Relaxed structures from a DFT study of an N vacancy near the interface of SiO2 on Si3N4

They can include metastable forms and reference structures, such as a clean host or a free molecule. Learned potentials proposed many of the starting structures, and made any amorphous part.

A periodic cell (H11N80O75Si97, charge -2, net moment 1 μB), relaxed in r2SCAN:
263
Lattice="11.3 0 0 0 11.3 0 0.0291 0.0511 25.4063" pbc="T T T"
O 6.251 10.197 0.106
N 1.721 6.495 0.239
Si 6.809 8.674 0.245
O 8.88 5.987 0.325
Si 3.151 9.787 0.265
O 10.409 10.659 0.293
N 10.652 7.907 0.358
Si 9.536 2.29 0.655
O 11.001 2.973 0.842
O 4.928 5.991 0.789
N 4.119 8.43 0.814
N 1.59 9.348 0.764
Si 1.078 2.063 1.028
N 3.72 11.22 1.009
Si 6.046 4.855 1.069
N 8.216 3.153 1.25
Si 5.445 10.99 1.227
Si 3.378 3.909 1.367
Si 9.938 6.662 1.357
N 6.19 1.127 1.551
O 2.471 2.598 1.635
N 5.002 3.593 1.716
N 9.178 0.92 1.816
N 11.114 5.502 1.843
N 6.555 8.033 1.839
Si 1.433 6.174 1.869
Si 10.543 11.184 1.867
Si 7.694 1.657 2.051
N 0.584 0.953 2.191
N 2.626 5.056 2.365
N 7.045 5.334 2.401
Si 4.964 8.505 2.397
Si 1.229 9.221 2.486
Si 5.446 2.234 2.683
Si 7.965 3.939 2.785
N 1.391 7.565 2.85
N 10.915 9.819 2.802
N 5.148 10.163 2.752
Si 3.686 11.119 2.815
Si 7.339 6.971 2.943
N 9.085 7.155 2.852
H 10.21 9.106 2.953
Si 10.894 4.61 3.307
N 6.995 2.598 3.389
N 2.311 10.262 3.373
N 4.229 1.378 3.578
N 9.44 3.797 3.649
N 0.832 3.493 3.684
H 3.42 7.263 3.655
Si 0.66 1.776 3.807
N 4.359 7.627 3.769
Si 2.245 4.474 3.934
H 9.654 1.755 4.129
N 11.069 5.9 4.444
N 10.464 1.276 4.486
Si 9.639 6.709 4.476
N 6.797 7.393 4.588
Si 1.056 7.185 4.665
N 1.929 1.233 4.84
N 2.273 5.913 4.853
Si 3.45 2.034 5.043
N 3.317 3.704 5.013
Si 1.939 10.789 4.988
N 8.389 5.51 5.055
H 7.461 2.432 5.2
Si 5.224 7.288 5.224
Si 9.074 4.005 5.396
N 0.439 10.418 5.66
Si 10.378 0.263 5.809
N 9.268 7.707 5.844
N 8.157 2.659 5.919
Si 7.785 6.806 5.9
N 3.337 10.373 5.891
Si 3.235 5.179 6.015
H 5.781 10.92 6.022
N 4.847 5.764 6.109
H 10.887 5.011 6.316
N 9.036 10.582 6.284
Si 4.529 0.044 6.64
N 4.25 1.709 6.569
N 10.226 4.293 6.598
N 5.211 8.37 6.667
Si 9.396 8.982 6.925
Si 3.68 9.054 6.926
N 2.374 8.209 7.32
N 10.81 0.761 7.363
Si 5.862 5.244 7.447
N 7.056 6.529 7.406
Si 0.47 10.528 7.365
Si 7.584 2.444 7.517
N 2.427 5.274 7.531
N 6.183 3.518 7.587
N 6.923 0.792 7.829
N 7.812 9.101 7.829
Si 8.13 10.831 7.757
Si 6.427 8.098 7.942
Si 4.758 2.593 8.04
N 10.854 9.183 7.962
N 1.727 0.127 8.118
N 0.706 3.104 8.198
Si 10.37 3.757 8.186
Si 2.399 6.864 8.312
N 4.364 10.682 8.331
Si 0.626 1.424 8.435
N 9.038 2.672 8.49
Si 2.046 4.04 8.651
N 3.373 3.079 8.901
N 5.157 5.399 8.983
Si 5.753 0.253 9.068
N 0.895 6.927 9.193
N 8.956 11.141 9.225
Si 0.41 8.553 9.309
Si 2.736 10.882 9.358
N 5.2 1.746 9.549
N 10.346 4.855 9.52
N 5.591 8.059 9.514
Si 9.507 1.44 9.63
Si 4.361 6.764 9.598
H 5.65 4.852 9.68
N 1.876 9.464 9.89
N 11.199 1.276 10.017
H 9.448 4.912 9.979
N 1.772 4.699 10.243
Si 0.353 5.68 10.263
N 6.47 10.582 10.256
Si 3.715 2.177 10.372
N 2.739 0.799 10.566
Si 8.053 11.161 10.665
N 11.007 8.693 10.894
Si 5.86 9.085 10.865
N 8.442 1.558 10.975
H 8.886 7.087 10.983
N 4.012 6.307 11.226
Si 2.978 4.881 11.438
Si 0.766 1.021 11.514
Si 1.27 9.222 11.486
N 3.762 3.347 11.737
Si 10.057 7.551 11.743
N 11.183 6.205 11.879
O 7.042 8.691 11.945
N 4.483 9.1 11.97
N 8.656 10.734 12.239
N 1.003 10.684 12.288
Si 3.804 7.547 12.389
N 2.086 7.946 12.433
Si 9.018 1.147 12.519
N 10.65 1.563 12.684
O 2.227 5.316 12.836
O 5.654 4.638 13.041
Si 1.178 6.554 12.957
Si 7.417 9.898 13.007
N 6.064 11.014 13.064
Si 4.536 3.455 13.306
N 9.641 8.15 13.309
Si 4.59 10.197 13.351
H 10.16 9.006 13.491
O 3.277 11.11 13.612
O 7.976 1.615 13.704
O 5.352 2.156 13.739
N 4.683 6.983 13.848
Si 1.694 10.761 13.821
O 7.49 6.688 13.906
Si 6.481 1.076 14.013
Si 6.039 5.899 13.975
Si 0.068 1.878 14.15
O 1.145 3.082 14.236
O 0.848 6.842 14.539
Si 8.441 7.899 14.501
O 0.885 0.558 14.668
O 3.583 3.721 14.651
O 1.511 9.417 14.695
N 7.572 9.384 14.657
N 4.846 9.499 14.944
O 10.255 2.216 15.268
Si 4.514 7.879 15.305
Si 2.219 3.275 15.432
O 6.247 5.147 15.412
O 6.409 0.454 15.526
Si 1.521 8.008 15.458
Si 6.296 10.118 15.657
O 3.033 7.616 15.884
O 9.118 7.72 15.963
O 2.41 1.859 16.269
O 5.622 7.394 16.417
O 1.523 4.344 16.502
Si 10.238 1.993 16.847
O 10.475 5.747 16.846
Si 6.336 5.976 16.786
O 0.775 8.224 16.876
O 8.732 1.562 17.177
O 0.06 0.935 17.31
Si 9.303 6.776 17.255
O 6.178 9.91 17.282
Si 1.669 0.875 17.373
Si 0.206 4.649 17.436
O 7.821 6.112 17.426
O 1.958 10.553 17.479
O 10.598 3.338 17.646
O 5.449 5.149 17.814
Si 1.186 9.239 18.082
O 4.662 2.788 18.373
Si 7.949 1.793 18.555
O 7.25 3.254 18.616
Si 5.827 10.757 18.62
O 4.368 0.152 18.745
O 6.817 0.7 18.718
O 2.24 1.543 18.747
O 9.685 7.511 18.667
O 11.072 9.718 18.726
Si 5.772 3.905 18.77
O 0.582 5.15 18.916
Si 3.808 1.631 19.125
O 2.051 8.375 19.178
Si 9.969 8.856 19.545
O 9.032 1.509 19.71
O 8.54 9.573 19.776
O 6.011 9.849 19.956
O 5.703 4.591 20.227
O 3.787 6.532 20.196
Si 0.71 4.984 20.516
Si 2.472 7.465 20.472
O 3.91 2.112 20.666
O 1.809 3.808 20.707
Si 7.354 9.85 20.866
O 1.288 6.446 20.968
O 10.6 8.767 21.049
Si 4.788 5.606 21.099
Si 8.949 1.01 21.244
O 10.616 4.561 21.29
Si 3.096 3.232 21.503
O 7.655 11.334 21.5
O 10.235 0.097 21.581
O 2.869 8.48 21.679
O 8.91 2.43 22.028
O 3.941 4.535 21.985
O 5.721 6.573 21.967
O 7.237 8.726 22.02
Si 10.829 9.993 22.124
O 1.11 10.306 22.325
Si 9.992 3.572 22.466
O 2.606 2.42 22.783
Si 6.742 7.427 22.883
Si 2.167 9.23 22.923
O 11.229 2.688 22.985
O 8.014 6.485 23.235
O 10.085 9.525 23.47
Si 1.364 2.932 23.657
O 9.267 4.352 23.69
O 1.442 4.611 23.661
O 1.22 8.178 23.713
O 3.648 6.575 23.966
O 3.213 9.84 24.008
Si 8.243 5.386 24.421
N 6.05 7.825 24.393
Si 2.495 5.529 24.521
H 9.407 1.834 24.699
O 1.453 1.88 24.88
O 6.82 4.8 24.985
Si 4.627 7.224 25.134
Si 9.898 9.324 25.066
O 3.28 4.292 25.206
Si 1.013 8.029 25.316
O 8.375 8.932 25.314

A periodic cell (H11N80O75Si97, charge -2, net moment 1 μB), relaxed in r2SCAN:
263
Lattice="11.3 0 0 0 11.3 0 0.0291 0.0511 25.4063" pbc="T T T"
O 6.262 10.086 0.084
Si 6.842 8.573 0.217
O 8.92 5.908 0.325
N 1.731 6.414 0.257
Si 3.186 9.666 0.279
O 10.479 10.549 0.291
N 10.677 7.821 0.372
Si 9.59 2.194 0.65
O 4.97 5.874 0.748
N 4.153 8.302 0.783
N 1.641 9.218 0.831
O 11.054 2.877 0.855
Si 1.131 1.96 1.006
N 3.745 11.084 1.035
Si 6.096 4.75 1.056
Si 5.482 10.869 1.231
N 8.274 3.054 1.258
Si 3.429 3.812 1.329
Si 9.963 6.578 1.373
N 6.243 1.004 1.527
O 2.519 2.503 1.616
N 5.05 3.473 1.671
N 9.23 0.813 1.786
N 6.602 7.905 1.79
N 11.137 5.426 1.901
Si 1.458 6.07 1.883
Si 10.6 11.079 1.864
Si 7.741 1.546 2.039
N 0.656 0.829 2.162
N 2.661 4.962 2.315
N 7.079 5.236 2.405
Si 5.007 8.358 2.352
Si 1.285 9.108 2.549
Si 5.477 2.105 2.655
N 5.197 10.002 2.737
Si 7.991 3.835 2.784
N 10.967 9.713 2.818
Si 3.732 10.939 2.832
Si 7.372 6.885 2.942
N 9.122 7.081 2.859
N 1.443 7.442 2.963
H 10.246 9.012 2.956
N 7.026 2.483 3.369
Si 10.927 4.536 3.375
N 4.287 1.169 3.509
H 3.564 6.919 3.532
N 2.378 10.091 3.488
N 0.858 3.392 3.689
N 9.439 3.777 3.706
N 4.393 7.474 3.694
Si 0.695 1.658 3.782
Si 2.352 4.291 3.866
H 9.722 1.858 4.085
N 10.449 1.227 4.39
N 11.106 5.881 4.515
Si 9.653 6.689 4.503
N 6.826 7.38 4.557
N 3.529 3.483 4.705
Si 1.253 6.852 4.676
N 1.948 1.078 4.812
Si 3.498 1.832 4.92
N 2.392 5.627 4.896
N 8.434 5.534 5.097
Si 1.906 10.649 5.092
H 7.402 2.426 5.241
Si 5.241 7.205 5.177
Si 9.026 3.991 5.445
N 0.33 10.4 5.668
Si 10.279 0.316 5.775
N 9.288 7.778 5.815
Si 7.798 6.842 5.903
N 8.076 2.676 5.97
N 4.923 5.683 5.987
Si 3.439 4.756 6.1
H 10.938 4.899 6.292
N 3.073 10.094 6.285
N 8.917 10.702 6.29
N 4.137 1.544 6.492
H 5.538 10.696 6.457
N 10.224 4.249 6.6
N 5.152 8.282 6.612
Si 3.467 8.498 6.948
Si 9.317 9.097 6.881
Si 4.278 11.202 6.99
N 10.771 0.895 7.278
Si 5.834 5.277 7.411
N 7.073 6.551 7.405
Si 0.386 10.675 7.369
Si 4.355 3.025 7.456
N 2.301 5.246 7.477
Si 7.447 2.499 7.581
N 6.081 3.552 7.618
Si 1.968 6.864 7.836
N 7.76 9.164 7.775
Si 7.973 10.92 7.795
Si 6.416 8.121 7.896
N 10.799 9.31 7.944
N 6.795 0.91 7.994
N 1.647 0.248 8.143
Si 10.31 3.814 8.219
N 0.654 3.191 8.281
Si 0.551 1.532 8.405
N 8.955 2.763 8.505
N 3.289 7.742 8.514
Si 2.057 4.062 8.697
N 4.218 11.036 8.731
N 3.386 3.023 8.928
N 5.003 5.54 8.879
N 0.681 7.038 9.015
N 8.934 11.204 9.191
Si 0.277 8.674 9.318
Si 5.65 0.542 9.397
N 10.283 4.913 9.541
Si 4.428 6.976 9.547
N 5.739 8.109 9.524
Si 2.607 11.074 9.465
Si 9.418 1.517 9.591
H 5.242 4.823 9.553
N 1.71 9.634 9.891
N 11.096 1.32 9.968
H 9.379 5.026 9.977
N 1.739 4.83 10.231
Si 0.304 5.779 10.198
N 6.544 10.622 10.251
N 5.248 1.733 10.428
Si 3.712 2.288 10.506
N 2.385 1.063 10.703
Si 8.087 11.202 10.669
N 10.918 8.752 10.907
Si 5.936 9.167 10.85
N 8.46 1.609 10.989
H 8.818 7.101 11.033
N 3.923 6.477 11.118
Si 0.685 0.927 11.358
Si 2.932 5.03 11.432
Si 1.192 9.279 11.478
N 3.64 3.512 11.81
N 11.184 6.298 11.837
Si 10 7.589 11.758
N 4.513 9.201 11.922
O 7.076 8.765 11.982
N 8.743 10.793 12.247
Si 3.791 7.675 12.337
N 0.94 10.731 12.302
N 2.06 8.069 12.418
Si 9.104 1.211 12.49
N 10.802 1.658 12.602
O 2.231 5.476 12.848
Si 1.154 6.674 12.939
O 5.657 4.762 12.97
Si 7.47 9.989 13.01
N 6.12 11.104 13.062
Si 4.557 3.569 13.282
N 9.651 8.195 13.329
Si 4.637 10.289 13.305
H 10.183 9.045 13.492
O 3.283 11.159 13.54
O 8.076 1.675 13.694
O 5.428 2.295 13.718
N 4.682 7.089 13.791
Si 1.712 10.802 13.801
Si 6.035 5.999 13.93
O 7.49 6.781 13.919
Si 6.54 1.19 13.974
Si 0.14 1.945 14.127
O 1.225 3.134 14.2
O 0.823 6.94 14.524
Si 8.446 7.981 14.518
O 0.941 0.627 14.643
O 3.636 3.81 14.67
O 1.517 9.493 14.71
N 7.613 9.481 14.665
N 4.874 9.592 14.91
O 10.296 2.256 15.216
Si 4.531 7.968 15.263
Si 2.277 3.334 15.424
O 6.222 5.212 15.354
O 6.444 0.564 15.498
Si 1.532 8.072 15.452
Si 6.323 10.226 15.623
O 3.052 7.689 15.846
O 9.137 7.79 15.972
O 2.449 1.907 16.254
O 5.621 7.446 16.382
O 1.536 4.383 16.482
Si 6.333 6.021 16.737
Si 10.263 2.016 16.8
O 10.486 5.778 16.818
O 0.803 8.258 16.881
O 8.768 1.562 17.148
Si 9.312 6.806 17.231
O 6.206 9.974 17.242
Si 1.704 0.911 17.349
O 0.096 0.97 17.262
Si 0.213 4.678 17.409
O 7.824 6.147 17.373
O 1.98 10.585 17.48
O 10.602 3.365 17.598
O 5.479 5.163 17.771
Si 1.214 9.269 18.087
O 4.701 2.793 18.33
Si 7.988 1.798 18.531
O 7.294 3.265 18.578
Si 5.855 10.778 18.602
O 4.393 0.164 18.729
O 6.843 0.722 18.72
O 2.273 1.573 18.724
Si 5.81 3.913 18.719
O 9.706 7.511 18.655
O 11.094 9.735 18.731
O 0.584 5.15 18.898
Si 3.844 1.647 19.094
O 2.074 8.395 19.184
Si 9.993 8.853 19.532
O 9.067 1.491 19.69
O 8.564 9.568 19.761
O 6.037 9.844 19.924
O 5.723 4.584 20.182
O 3.805 6.527 20.17
Si 0.729 4.969 20.495
Si 2.489 7.455 20.46
O 3.95 2.12 20.635
O 1.833 3.797 20.68
Si 7.373 9.827 20.847
O 1.306 6.432 20.948
O 10.619 8.737 21.034
Si 4.81 5.59 21.06
Si 8.97 0.981 21.224
O 10.644 4.53 21.275
Si 3.12 3.223 21.476
O 7.672 11.311 21.484
O 10.246 0.058 21.582
O 2.884 8.442 21.69
O 5.758 6.54 21.927
O 8.935 2.4 22.008
O 3.964 4.526 21.953
O 7.266 8.688 21.993
Si 10.84 9.952 22.121
O 1.121 10.257 22.341
Si 10.03 3.529 22.445
O 2.639 2.398 22.752
Si 6.786 7.373 22.849
O 11.264 2.629 22.947
Si 2.175 9.178 22.936
O 8.053 6.424 23.216
O 10.105 9.454 23.461
Si 1.391 2.875 23.635
O 9.325 4.304 23.681
O 1.442 4.556 23.662
O 1.236 8.124 23.736
O 3.652 6.496 23.956
O 3.216 9.775 24.028
Si 8.288 5.325 24.407
N 6.083 7.734 24.359
Si 2.506 5.454 24.526
H 9.468 1.768 24.683
O 1.486 1.809 24.848
O 6.881 4.71 24.974
Si 4.671 7.115 25.1
Si 9.929 9.235 25.056
O 3.299 4.201 25.172
Si 1.034 7.948 25.335
O 8.405 8.854 25.286

A periodic cell (H11N80O75Si97, charge -4, net moment 1 μB), relaxed in r2SCAN:
263
Lattice="11.3 0 0 0 11.3 0 0.0291 0.0511 25.4063" pbc="T T T"
O 6.311 10.125 0.063
Si 6.863 8.599 0.197
Si 3.206 9.72 0.247
O 8.978 5.927 0.334
N 1.734 6.418 0.263
O 10.453 10.586 0.285
N 10.696 7.851 0.381
Si 9.621 2.236 0.669
O 4.994 5.899 0.717
N 4.178 8.35 0.731
O 11.087 2.924 0.82
N 1.651 9.312 0.772
Si 1.152 2 1.029
N 3.787 11.131 0.999
Si 6.112 4.779 1.063
Si 5.517 10.907 1.21
N 8.309 3.101 1.268
Si 3.434 3.855 1.376
Si 10.001 6.607 1.42
N 6.272 1.046 1.52
O 2.542 2.527 1.637
N 5.066 3.505 1.673
N 9.251 0.859 1.794
N 6.634 7.93 1.76
Si 1.491 6.143 1.939
Si 10.614 11.113 1.865
Si 7.764 1.594 2.043
N 11.163 5.465 1.959
N 0.649 0.882 2.173
Si 5.033 8.379 2.314
N 2.673 4.994 2.355
N 7.105 5.264 2.393
Si 1.317 9.13 2.526
Si 5.496 2.141 2.663
N 5.227 10.029 2.697
Si 8.03 3.881 2.803
N 10.993 9.758 2.806
Si 3.763 10.971 2.809
N 9.13 7.108 2.886
N 1.507 7.523 2.861
Si 7.373 6.91 2.953
H 10.289 9.047 2.971
N 7.051 2.523 3.37
N 2.399 10.154 3.444
N 4.319 1.186 3.509
Si 10.969 4.629 3.468
H 3.394 7.304 3.493
N 4.401 7.443 3.578
N 0.87 3.435 3.725
N 9.47 3.82 3.737
Si 0.696 1.712 3.807
Si 2.368 4.343 3.918
H 9.725 1.893 4.144
N 10.454 1.254 4.428
Si 9.675 6.724 4.546
N 6.759 7.361 4.532
N 11.144 5.958 4.617
N 3.57 3.493 4.696
N 1.956 1.113 4.809
Si 3.516 1.85 4.923
N 2.375 5.596 5.014
N 8.428 5.559 5.111
Si 1.931 10.678 5.057
Si 5.115 7.233 5.158
H 7.386 2.463 5.26
Si 1.324 6.921 5.264
Si 9.019 4.025 5.469
N 0.352 10.408 5.657
Si 10.291 0.296 5.785
N 9.228 7.809 5.826
Si 7.731 6.86 5.881
N 8.061 2.705 5.989
N 4.923 5.681 5.998
Si 3.448 4.734 6.144
N 3.102 10.158 6.226
H 10.898 4.943 6.347
N 8.919 10.69 6.317
N 4.157 1.551 6.501
H 5.56 10.716 6.518
N 10.203 4.265 6.648
Si 3.499 8.42 6.553
N 5.256 8.355 6.588
Si 9.306 9.081 6.926
Si 4.269 11.196 6.994
N 10.773 0.84 7.305
Si 5.825 5.301 7.414
N 7.073 6.563 7.425
Si 0.412 10.627 7.36
Si 4.373 3.021 7.477
Si 7.441 2.504 7.602
N 2.302 5.119 7.559
N 6.092 3.569 7.689
Si 1.698 6.708 7.682
Si 7.974 10.913 7.816
Si 6.396 8.149 7.874
N 7.783 9.161 7.858
N 6.801 0.914 8.034
N 10.836 9.262 7.955
N 1.639 0.193 8.186
Si 10.307 3.769 8.244
N 3.084 7.698 8.152
N 0.628 3.12 8.325
Si 0.535 1.467 8.435
N 8.954 2.72 8.518
Si 2.04 3.973 8.745
N 4.918 5.594 8.83
N 4.211 11.058 8.751
N 3.389 2.956 8.957
N 0.637 6.954 9.104
N 8.936 11.182 9.217
Si 4.204 7.05 9.331
Si 0.305 8.606 9.332
Si 5.642 0.541 9.416
N 5.556 8.167 9.45
Si 2.619 11.029 9.487
Si 9.409 1.492 9.615
N 10.256 4.819 9.606
H 5.244 5.019 9.596
H 9.324 5.083 9.893
N 1.748 9.569 9.934
N 11.081 1.271 10.005
Si 0.271 5.701 10.244
N 1.673 4.71 10.291
N 6.526 10.601 10.264
N 5.25 1.689 10.508
Si 3.715 2.252 10.525
N 2.381 1.023 10.743
Si 8.069 11.173 10.671
Si 5.858 9.149 10.804
N 10.916 8.731 10.922
N 8.442 1.579 11.014
N 3.779 6.528 10.989
H 8.82 7.078 11.035
Si 0.684 0.895 11.374
Si 2.905 5.024 11.406
Si 1.174 9.256 11.502
N 3.638 3.512 11.813
Si 10.004 7.564 11.76
N 11.162 6.257 11.886
N 4.452 9.207 11.91
O 6.996 8.727 11.961
Si 3.742 7.664 12.273
N 0.908 10.704 12.335
N 8.706 10.75 12.258
Si 9.084 1.167 12.504
N 2.029 8.066 12.48
N 10.777 1.623 12.629
O 5.67 4.742 12.938
O 2.25 5.479 12.856
Si 1.141 6.648 12.96
Si 7.41 9.949 12.982
N 6.079 11.082 13.07
Si 4.556 3.56 13.265
N 9.642 8.194 13.324
Si 4.591 10.273 13.292
H 10.113 9.088 13.432
O 3.247 11.148 13.579
O 8.062 1.628 13.722
O 5.424 2.292 13.74
N 4.685 7.066 13.729
Si 1.679 10.777 13.828
Si 6.038 5.985 13.889
O 7.5 6.754 13.909
Si 6.516 1.162 13.976
Si 0.128 1.927 14.135
O 1.232 3.102 14.189
Si 8.439 7.971 14.503
O 0.796 6.9 14.551
N 7.573 9.448 14.648
O 0.914 0.608 14.678
O 3.638 3.806 14.671
O 1.482 9.48 14.759
N 4.838 9.562 14.897
O 10.306 2.281 15.238
Si 4.517 7.93 15.208
O 6.218 5.19 15.318
Si 2.279 3.319 15.412
O 6.409 0.533 15.503
Si 1.522 8.037 15.452
Si 6.287 10.193 15.605
O 3.047 7.635 15.805
O 9.129 7.781 15.965
O 2.452 1.897 16.256
O 5.607 7.418 16.34
O 1.52 4.36 16.475
Si 6.323 5.998 16.698
Si 10.269 2.015 16.814
O 10.472 5.76 16.826
O 0.83 8.211 16.904
O 8.775 1.547 17.145
Si 9.298 6.795 17.221
O 6.182 9.943 17.232
Si 1.708 0.897 17.346
O 0.098 0.967 17.279
O 7.81 6.131 17.35
Si 0.21 4.667 17.415
O 1.981 10.571 17.479
O 10.597 3.357 17.629
O 5.47 5.138 17.734
Si 1.23 9.246 18.091
O 4.698 2.779 18.325
Si 7.986 1.783 18.522
O 7.288 3.248 18.554
O 9.685 7.503 18.646
Si 5.855 10.757 18.591
O 4.397 0.15 18.729
O 6.845 0.702 18.695
O 2.277 1.555 18.725
Si 5.808 3.903 18.699
O 11.104 9.71 18.721
O 0.598 5.146 18.897
Si 3.847 1.633 19.097
O 2.1 8.392 19.192
Si 9.992 8.843 19.524
O 9.059 1.492 19.686
O 8.571 9.58 19.733
O 6.048 9.837 19.919
O 5.74 4.587 20.153
O 3.827 6.52 20.174
Si 0.753 4.962 20.498
Si 2.514 7.451 20.472
O 3.963 2.107 20.633
O 1.87 3.8 20.665
Si 7.39 9.824 20.838
O 1.324 6.428 20.941
O 10.608 8.723 21.025
Si 4.841 5.586 21.06
Si 8.991 0.977 21.223
O 10.672 4.517 21.272
O 10.265 0.044 21.547
Si 3.142 3.217 21.483
O 7.686 11.31 21.474
O 2.911 8.434 21.694
O 4.008 4.509 21.944
O 5.808 6.528 21.908
O 8.972 2.393 22.009
O 7.301 8.675 21.966
Si 10.861 9.941 22.112
O 1.144 10.239 22.286
Si 10.062 3.527 22.465
O 2.656 2.392 22.75
Si 6.82 7.371 22.853
Si 2.195 9.181 22.941
O 11.301 2.631 22.954
O 8.09 6.431 23.222
O 10.142 9.472 23.458
O 1.484 4.563 23.639
Si 1.425 2.887 23.66
O 9.348 4.315 23.677
O 1.262 8.139 23.748
O 3.666 6.496 23.94
O 3.248 9.824 23.982
N 6.094 7.76 24.331
Si 8.328 5.345 24.435
Si 2.514 5.473 24.55
H 9.478 1.806 24.701
O 1.526 1.825 24.866
O 6.913 4.734 24.976
Si 4.68 7.141 25.082
Si 9.952 9.249 25.063
O 3.292 4.217 25.203
O 8.418 8.852 25.211
Si 1.067 7.975 25.37
